Relaxed point defects in VTaB2 (Cmcm)

Each is one defect in a periodic cell, named by the atoms that it adds and removes. Nearby atoms may have rearranged, and its site needn't be the most stable one. Unless it was free, the lattice is the bulk crystal's, which may come from another functional.

Cu in place of one Ta atom (B40CuTa19V20), relaxed in r2SCAN:
80
Lattice="0 0 -9.8672 0 10.3412 0 7.933 -5.1706 4.9336" pbc="T T T"
B 0.003 0.858 -9.535
V 1.561 -0.542 -8.633
Ta 1.586 2.371 -8.633
V 0.003 4.658 -8.633
Cu 0.003 7.434 -8.634
B 3.166 0.84 -7.738
B 0.003 0.858 -7.73
B 1.573 6.017 -7.741
B 3.17 -0.855 -7.065
B 1.594 4.322 -7.064
B 0.003 9.55 -7.034
Ta 4.758 -2.378 -6.167
V 1.589 0.528 -6.161
V 4.766 0.513 -6.165
Ta 0.003 2.811 -6.167
Ta 3.181 2.793 -6.165
V 0.003 5.69 -6.174
V 3.173 5.684 -6.167
Ta 1.571 7.975 -6.168
B 3.169 -0.857 -5.269
B 6.346 -0.848 -5.268
B 1.591 4.324 -5.268
B 4.77 4.316 -5.267
B 0.003 9.506 -5.265
B 6.367 0.847 -4.591
B 0.003 0.869 -4.592
B 3.186 0.855 -4.594
B 1.59 6.025 -4.598
B 4.773 6.01 -4.593
Ta 6.353 -2.8 -3.699
V 1.593 -0.511 -3.699
V 4.764 -0.514 -3.699
Ta 1.593 2.381 -3.699
Ta 4.779 2.391 -3.699
V 6.38 4.628 -3.699
V 0.003 4.654 -3.699
V 3.173 4.653 -3.699
Ta 0.003 7.549 -3.699
Ta 3.178 7.542 -3.699
B 6.367 0.847 -2.807
B 0.003 0.869 -2.806
B 3.186 0.854 -2.804
B 1.59 6.025 -2.8
B 4.773 6.01 -2.805
B 3.169 -0.857 -2.129
B 6.346 -0.848 -2.13
B 1.591 4.324 -2.13
B 4.77 4.316 -2.131
B 0.003 9.507 -2.133
Ta 4.758 -2.378 -1.231
V 1.589 0.528 -1.237
V 4.766 0.513 -1.234
Ta 0.003 2.811 -1.231
Ta 3.182 2.793 -1.233
Ta 6.369 2.804 -1.235
V 0.003 5.69 -1.225
V 3.174 5.683 -1.231
V 6.35 5.699 -1.228
Ta 1.57 7.975 -1.229
B 0.003 9.549 -0.364
B 3.17 -0.855 -0.333
B 6.348 -0.846 -0.335
B 1.594 4.322 -0.335
B 4.771 4.313 -0.335
B 3.167 0.84 0.34
B 6.35 0.854 0.335
B 1.573 6.017 0.342
B 4.753 6.026 0.339
Ta 6.346 -2.789 1.235
V 4.766 -0.518 1.234
Ta 4.761 2.372 1.235
V 3.175 4.656 1.234
V 6.346 4.66 1.235
Ta 3.16 7.561 1.235
B 6.349 0.854 2.134
B 4.753 6.025 2.13
B 6.348 -0.847 2.804
B 4.771 4.314 2.804
Ta 6.369 2.804 3.705
V 6.35 5.699 3.697

Cu in place of one V atom (B40CuTa20V19), relaxed in r2SCAN:
80
Lattice="0 0 -9.8672 0 10.3412 0 7.933 -5.1706 4.9336" pbc="T T T"
B 0 0.865 -9.538
V 1.585 -0.52 -8.634
Ta 1.602 2.367 -8.634
Cu 0 4.637 -8.634
Ta 0 7.505 -8.634
B 0 0.865 -7.73
B 3.173 0.853 -7.737
B 1.611 6.028 -7.725
B 3.171 -0.851 -7.067
B 1.617 4.322 -7.075
B 0 9.49 -7.069
Ta 4.76 -2.375 -6.167
V 1.585 0.514 -6.166
V 4.759 0.516 -6.164
Ta 0 2.807 -6.194
Ta 3.173 2.795 -6.167
V 0 5.683 -6.189
V 3.174 5.687 -6.17
Ta 1.587 7.966 -6.167
B 3.163 -0.849 -5.276
B 6.316 -0.849 -5.259
B 1.588 4.32 -5.272
B 4.762 4.32 -5.267
B 0 9.49 -5.271
B 0 0.849 -4.598
B 3.162 0.857 -4.598
B 6.322 0.858 -4.609
B 1.584 6.018 -4.605
B 4.76 6.024 -4.597
Ta 6.331 -2.804 -3.7
V 1.587 -0.518 -3.7
V 4.704 -0.518 -3.7
Ta 1.581 2.379 -3.7
Ta 4.754 2.369 -3.7
V 0 4.658 -3.7
V 3.171 4.655 -3.7
V 6.348 4.65 -3.7
Ta 0 7.547 -3.7
Ta 3.164 7.543 -3.7
B 0 0.849 -2.803
B 3.162 0.857 -2.802
B 6.322 0.858 -2.791
B 1.584 6.018 -2.796
B 4.76 6.024 -2.804
B 3.163 -0.849 -2.124
B 6.316 -0.849 -2.141
B 1.588 4.32 -2.128
B 4.762 4.32 -2.134
B 0 9.49 -2.129
Ta 4.76 -2.375 -1.233
V 1.585 0.514 -1.234
V 4.759 0.516 -1.236
Ta 0 2.807 -1.206
Ta 3.173 2.795 -1.234
Ta 6.346 2.796 -1.233
V 0 5.683 -1.211
V 3.174 5.687 -1.23
V 6.348 5.684 -1.233
Ta 1.587 7.966 -1.234
B 3.171 -0.851 -0.333
B 6.345 -0.851 -0.339
B 1.617 4.322 -0.326
B 4.77 4.322 -0.342
B 0 9.49 -0.332
B 6.349 0.847 0.329
B 3.173 0.853 0.337
B 1.611 6.028 0.325
B 4.771 6.027 0.336
Ta 6.352 -2.791 1.233
V 4.762 -0.516 1.233
Ta 4.769 2.373 1.233
V 3.229 4.652 1.233
V 6.346 4.652 1.233
Ta 3.179 7.54 1.233
B 6.349 0.847 2.138
B 4.771 6.027 2.131
B 6.345 -0.851 2.805
B 4.77 4.322 2.809
Ta 6.346 2.796 3.7
V 6.348 5.684 3.7

Cu in place of one B atom (B39CuTa20V20), relaxed in r2SCAN:
80
Lattice="0 0 -9.8672 0 10.3412 0 7.933 -5.1706 4.9336" pbc="T T T"
Cu 0 0.905 -9.582
V 1.638 -0.563 -8.616
Ta 1.634 2.431 -8.6
V 0 4.654 -8.628
Ta 0 7.542 -8.627
B 3.174 0.849 -7.734
B 1.588 6.025 -7.733
B 0 0.867 -7.621
B 3.183 -0.855 -7.055
B 1.584 4.331 -7.052
B 0 9.49 -7.066
Ta 4.765 -2.378 -6.17
V 1.597 0.512 -6.156
V 4.757 0.521 -6.166
Ta 0 2.806 -6.152
Ta 3.171 2.791 -6.159
V 0 5.696 -6.161
V 3.181 5.69 -6.168
Ta 1.59 7.966 -6.161
B 3.181 -0.855 -5.267
B 6.344 -0.845 -5.273
B 1.591 4.326 -5.265
B 4.748 4.316 -5.276
B 0 9.482 -5.259
B 0 0.844 -4.591
B 3.18 0.85 -4.599
B 6.347 0.854 -4.599
B 1.591 6.025 -4.6
B 4.769 6.017 -4.597
Ta 6.299 -2.739 -3.666
V 1.594 -0.522 -3.705
V 4.766 -0.516 -3.7
Ta 1.589 2.374 -3.705
Ta 4.758 2.378 -3.7
V 6.295 4.607 -3.683
V 0 4.66 -3.706
V 3.178 4.657 -3.701
Ta 0 7.543 -3.705
Ta 3.175 7.541 -3.705
B 0 0.848 -2.784
B 3.188 0.85 -2.817
B 6.345 0.855 -2.799
B 1.589 6.023 -2.806
B 4.759 6.02 -2.8
B 3.192 -0.864 -2.14
B 6.349 -0.839 -2.118
B 1.6 4.333 -2.138
B 4.75 4.316 -2.121
B 0 9.479 -2.142
V 1.662 0.494 -1.286
Ta 0 2.867 -1.294
Ta 4.762 -2.379 -1.226
V 4.752 0.519 -1.234
Ta 3.168 2.792 -1.237
Ta 6.343 2.796 -1.227
V 0 5.696 -1.236
V 3.176 5.691 -1.232
V 6.336 5.682 -1.222
Ta 1.595 7.961 -1.242
B 0 9.375 -0.358
B 3.185 -0.855 -0.343
B 6.342 -0.844 -0.331
B 1.589 4.325 -0.339
B 4.752 4.316 -0.333
B 3.164 0.847 0.337
B 6.342 0.854 0.334
B 1.586 6.025 0.334
B 4.753 6.02 0.334
Ta 6.344 -2.796 1.228
V 4.755 -0.514 1.233
Ta 4.758 2.37 1.229
V 6.339 4.649 1.229
V 3.167 4.655 1.234
Ta 3.175 7.548 1.234
B 6.344 0.853 2.128
B 4.745 6.02 2.117
B 6.333 -0.838 2.796
B 4.741 4.306 2.793
V 6.271 5.665 3.648
Ta 6.338 2.79 3.692
